Relaxed surfaces of NaWO3 (Im-3)

Miller indices refer to the conventional cell with roughly a = 7.7 Å. A slab's termination, or an adsorbate's site, needn't be the most stable one. Unless it was free, the lattice is the bulk crystal's, which may come from another functional.

A (100) slab (12 Na, 36 O and 12 W atoms), relaxed in r2SCAN with the first 20 atoms held:
60
Lattice="7.714 0 0 0 7.714 0 0 0 24.6253" pbc="T T F"
Na 0 0 11.267
Na 3.857 0 11.267
O 2.091 1.778 11.267
O 5.623 1.778 11.267
Na 0 3.857 11.267
Na 3.857 3.857 11.267
O 2.091 5.936 11.267
O 5.623 5.936 11.267
O 0 1.766 13.045
O 1.778 3.857 13.033
O 5.936 3.857 13.033
O 0 5.948 13.045
W 1.929 1.929 13.196
W 5.786 1.929 13.196
W 1.929 5.786 13.196
W 5.786 5.786 13.196
O 3.857 2.091 13.346
O 3.857 5.623 13.346
O 2.079 0 13.358
O 5.635 0 13.358
Na 0 3.857 7.414
O 1.741 2.114 7.498
O 5.973 2.114 7.498
Na 3.857 3.857 7.537
O 1.741 5.6 7.498
O 5.973 5.6 7.498
Na 0 0 7.63
Na 3.857 0 7.66
O 2.061 0 9.189
O 5.653 0 9.189
O 3.857 2.077 9.197
O 3.857 5.637 9.197
W 1.916 1.943 9.293
W 5.798 1.943 9.293
W 1.916 5.771 9.293
W 5.798 5.771 9.293
O 0 1.769 9.558
O 1.795 3.857 9.577
O 5.919 3.857 9.577
O 0 5.945 9.558
Na 0 0 15.081
O 1.791 2.053 15.137
O 5.923 2.053 15.137
Na 0 3.857 15.095
O 1.791 5.661 15.137
O 5.923 5.661 15.137
Na 3.857 0 15.15
Na 3.857 3.857 15.161
O 1.94 0 17.036
O 5.774 0 17.036
W 1.914 1.94 16.985
O 3.857 1.935 17.028
W 5.8 1.94 16.985
W 1.914 5.774 16.985
O 3.857 5.779 17.028
W 5.8 5.774 16.985
O 0 1.912 17.218
O 1.927 3.857 17.209
O 5.787 3.857 17.209
O 0 5.802 17.218

A (110) slab (8 Na, 24 O and 8 W atoms), relaxed in r2SCAN with the first 16 atoms held:
40
Lattice="6.6805 0 0 -2.2268 6.2985 0 0 0 25.508" pbc="T T F"
W 1.113 1.575 11.386
Na 4.454 1.575 11.386
O 2.046 3.277 11.377
Na 0 4.724 11.386
W 3.34 4.724 11.386
O -2.046 6.171 11.395
O -0.181 2.29 12.643
O 2.234 5.705 12.643
O 2.22 0.976 12.865
O 4.273 3.88 12.865
O -0.007 4.729 13.892
Na 0 0 14.113
W 3.34 0 14.113
W -1.113 3.149 14.113
Na 2.227 3.149 14.113
O 4.461 1.569 14.334
O 2.536 0.272 7.347
O 5.043 3.817 7.347
Na -1.983 6.126 8.231
O 4.542 1.512 8.67
Na 2.386 3.036 8.774
W -1.05 3.104 8.828
W 1.177 6.253 8.828
O 0.207 4.578 9.111
O 0.357 1.962 9.512
O 2.723 5.308 9.512
O 2.572 0.736 10.282
O 4.617 3.628 10.282
O 0.345 2.247 15.178
O 2.45 5.224 15.178
O 2.567 0.297 16.001
O 5.029 3.78 16.001
O 2.587 2.894 16.506
O 6.67 0.008 16.61
W 1.21 1.517 16.633
W 3.427 4.652 16.633
Na 4.608 1.466 16.802
Na 0.319 4.498 17.295
O 0.572 2.162 18.127
O 2.606 5.039 18.127
